Relaxed structures: Pm-3m MgPd(110) on P4/nmm BiOF(001)

6 cells of MgPd(110) on 6 of BiOF(001), with [1-12] along [100]; the film is strained by +2.8% and −3.1% in the plane and +0.6% along its normal. The learned potential PET-MAD placed the film on the substrate, for up to three pairs of terminations. DFT then relaxed up to 6 Å on each side of the interface, with the rest of the substrate held and the rest of the film rigid, and the same atoms of each slab alone.

The interface (36 Bi, 36 F, 36 Mg, 36 O and 36 Pd atoms), relaxed in r2SCAN+rVV10:
180
Lattice="7.4578 0 0 0 11.1867 0 0 0 43.2" pbc="T T F"
F 2.001 0.173 6.589
F 5.73 0.173 6.589
F 2.001 3.902 6.589
F 5.73 3.902 6.589
F 2.001 7.631 6.589
F 5.73 7.631 6.589
Bi 3.627 1.746 7.413
Bi 7.356 1.746 7.413
Bi 3.627 5.475 7.413
Bi 7.356 5.475 7.413
Bi 3.627 9.204 7.413
Bi 7.356 9.204 7.413
O 1.844 1.847 8.721
O 5.573 1.847 8.721
O 3.713 3.707 8.72
O 7.442 3.707 8.72
O 1.844 5.576 8.721
O 5.573 5.576 8.721
O 3.713 7.436 8.72
O 7.442 7.436 8.72
O 1.844 9.305 8.721
O 5.573 9.305 8.721
O 3.713 11.164 8.72
O 7.442 11.164 8.72
Bi 1.819 3.669 10.009
Bi 5.548 3.669 10.009
Bi 1.819 7.398 10.009
Bi 5.548 7.398 10.009
Bi 1.819 11.127 10.009
Bi 5.548 11.127 10.009
F 0.049 1.937 10.882
F 3.778 1.937 10.882
F 0.049 5.666 10.882
F 3.778 5.666 10.882
F 0.049 9.395 10.882
F 3.778 9.395 10.882
F 1.864 0 12.762
F 5.593 0 12.762
F 1.864 3.729 12.762
F 5.593 3.729 12.762
F 1.864 7.458 12.762
F 5.593 7.458 12.762
Bi 0 1.864 13.612
Bi 3.729 1.864 13.612
Bi 0 5.593 13.612
Bi 3.729 5.593 13.612
Bi 0 9.322 13.612
Bi 3.729 9.322 13.612
O 0 0 14.91
O 3.729 0 14.91
O 1.864 1.864 14.91
O 5.593 1.864 14.91
O 0 3.729 14.91
O 3.729 3.729 14.91
O 1.864 5.593 14.91
O 5.593 5.593 14.91
O 0 7.458 14.91
O 3.729 7.458 14.91
O 1.864 9.322 14.91
O 5.593 9.322 14.91
Bi 1.864 0 16.207
Bi 5.593 0 16.207
Bi 1.864 3.729 16.207
Bi 5.593 3.729 16.207
Bi 1.864 7.458 16.207
Bi 5.593 7.458 16.207
F 0 1.864 17.057
F 3.729 1.864 17.057
F 0 5.593 17.057
F 3.729 5.593 17.057
F 0 9.322 17.057
F 3.729 9.322 17.057
F 5.533 0.035 18.94
F 5.57 7.384 18.922
F 1.91 7.484 18.907
F 1.926 0.138 18.95
F 1.877 3.571 18.957
F 5.594 3.752 18.956
Bi 3.705 1.833 19.821
Bi 0.043 1.85 19.795
Bi 3.771 5.592 19.811
Bi 7.411 5.582 19.78
Bi 0.004 9.306 19.781
Bi 3.742 9.302 19.784
O 1.854 5.59 21.05
O 7.441 7.456 21.02
O 1.882 9.306 21.004
O 5.591 1.823 21.14
O 3.737 3.749 21.142
O 7.444 3.711 21.072
O 5.627 5.58 21.138
O 3.747 7.432 21.096
O 5.587 9.32 21.07
O 0.015 11.17 21.053
O 1.877 1.858 21.175
O 3.738 11.163 21.154
Bi 1.83 7.484 22.292
Bi 5.656 11.142 22.324
Bi 1.82 3.75 22.352
Bi 5.593 3.678 22.405
Bi 5.621 7.479 22.463
Bi 1.869 11.11 22.479
F 0.144 9.286 23.01
F 0.123 1.509 23.328
F 7.389 6.123 23.428
F 3.368 9.144 23.367
F 3.497 2.541 23.553
F 4.454 5.446 23.579
Mg 0.314 1.316 25.313
Mg 0.298 6.803 25.329
Mg 2.906 8.782 25.32
Mg 2.882 3.047 25.422
Mg 5.235 5.121 25.434
Mg 5.3 10.675 25.628
Pd 2.767 0.308 25.692
Pd 0.348 4.044 25.689
Pd 2.72 5.951 25.718
Pd 5.391 7.917 25.726
Pd 0.332 9.668 25.672
Pd 5.384 2.29 25.763
Pd 1.574 2.213 27.713
Pd 4.053 4.105 27.714
Pd 6.542 5.983 27.705
Pd 1.584 7.826 27.661
Pd 6.581 0.41 27.769
Mg 4.059 1.299 27.824
Mg 6.562 3.198 27.846
Mg 1.561 5.021 27.82
Mg 4.058 6.902 27.797
Mg 6.579 8.788 27.848
Pd 4.047 9.674 27.781
Mg 1.564 10.598 27.804
Pd 2.816 0.364 30.042
Mg 0.346 1.317 29.999
Pd 5.308 2.242 30.048
Mg 2.817 3.163 29.98
Mg 5.306 5.042 29.981
Pd 2.821 5.96 30.035
Mg 0.339 6.907 29.966
Pd 5.303 7.83 30.043
Mg 2.806 8.747 29.987
Mg 5.306 10.632 29.996
Pd 0.336 4.115 30.053
Pd 0.338 9.705 30.059
Pd 6.548 0.377 32.257
Mg 4.062 1.309 32.257
Pd 1.576 2.241 32.257
Mg 6.548 3.174 32.257
Pd 4.062 4.106 32.257
Mg 1.576 5.038 32.257
Pd 6.548 5.97 32.257
Mg 4.062 6.902 32.257
Pd 1.576 7.835 32.257
Mg 6.548 8.767 32.257
Pd 4.062 9.699 32.257
Mg 1.576 10.631 32.257
Pd 2.821 0.376 34.487
Mg 0.335 1.309 34.451
Pd 5.307 2.24 34.487
Mg 2.821 3.173 34.451
Pd 0.335 4.105 34.487
Mg 5.307 5.037 34.451
Pd 2.821 5.969 34.487
Mg 0.335 6.902 34.451
Pd 5.307 7.833 34.487
Mg 2.821 8.766 34.451
Pd 0.335 9.698 34.487
Mg 5.307 10.631 34.451
Pd 6.551 0.378 36.559
Pd 1.579 2.243 36.559
Pd 4.065 4.107 36.559
Pd 6.551 5.972 36.559
Pd 1.579 7.836 36.559
Pd 4.065 9.7 36.559
Mg 4.065 1.311 36.783
Mg 6.551 3.176 36.783
Mg 1.579 5.04 36.783
Mg 4.065 6.904 36.783
Mg 6.551 8.769 36.783
Mg 1.579 10.633 36.783

The strained slab of Pm-3m MgPd(110) alone (36 Mg and 36 Pd atoms), relaxed in r2SCAN+rVV10:
72
Lattice="7.4578 0 0 0 11.1867 0 0 0 25.6" pbc="T T F"
Mg 0.344 1.282 7.07
Mg 2.83 3.147 7.07
Mg 5.316 5.011 7.07
Mg 0.344 6.876 7.07
Mg 2.83 8.74 7.07
Mg 5.316 10.605 7.07
Pd 2.83 0.35 7.363
Pd 5.316 2.214 7.363
Pd 0.344 4.079 7.363
Pd 2.83 5.943 7.363
Pd 5.316 7.808 7.363
Pd 0.344 9.672 7.363
Pd 6.559 0.35 9.396
Pd 1.587 2.214 9.396
Pd 4.073 4.078 9.396
Pd 6.559 5.943 9.396
Pd 1.587 7.807 9.396
Pd 4.073 9.672 9.396
Mg 4.073 1.282 9.47
Mg 6.559 3.146 9.47
Mg 1.587 5.011 9.47
Mg 4.073 6.875 9.47
Mg 6.559 8.74 9.47
Mg 1.587 10.604 9.47
Mg 0.344 1.282 11.646
Mg 2.83 3.147 11.646
Mg 5.316 5.011 11.646
Mg 0.344 6.875 11.646
Mg 2.83 8.74 11.646
Mg 5.316 10.604 11.646
Pd 2.83 0.35 11.697
Pd 5.316 2.214 11.697
Pd 0.344 4.079 11.697
Pd 2.83 5.943 11.697
Pd 5.316 7.808 11.697
Pd 0.344 9.672 11.697
Pd 6.558 0.35 13.909
Mg 4.072 1.282 13.909
Pd 1.586 2.215 13.909
Mg 6.558 3.147 13.909
Pd 4.072 4.079 13.909
Mg 1.586 5.011 13.909
Pd 6.558 5.944 13.909
Mg 4.072 6.876 13.909
Pd 1.586 7.808 13.909
Mg 6.558 8.74 13.909
Pd 4.072 9.672 13.909
Mg 1.586 10.605 13.909
Pd 2.831 0.349 16.139
Mg 0.345 1.282 16.102
Pd 5.317 2.213 16.139
Mg 2.831 3.146 16.102
Pd 0.345 4.078 16.139
Mg 5.317 5.011 16.102
Pd 2.831 5.942 16.139
Mg 0.345 6.875 16.102
Pd 5.317 7.807 16.139
Mg 2.831 8.74 16.102
Pd 0.345 9.671 16.139
Mg 5.317 10.604 16.102
Pd 6.561 0.352 18.21
Pd 1.589 2.216 18.21
Pd 4.075 4.08 18.21
Pd 6.561 5.945 18.21
Pd 1.589 7.809 18.21
Pd 4.075 9.674 18.21
Mg 4.075 1.284 18.435
Mg 6.561 3.149 18.435
Mg 1.589 5.013 18.435
Mg 4.075 6.878 18.435
Mg 6.561 8.742 18.435
Mg 1.589 10.607 18.435
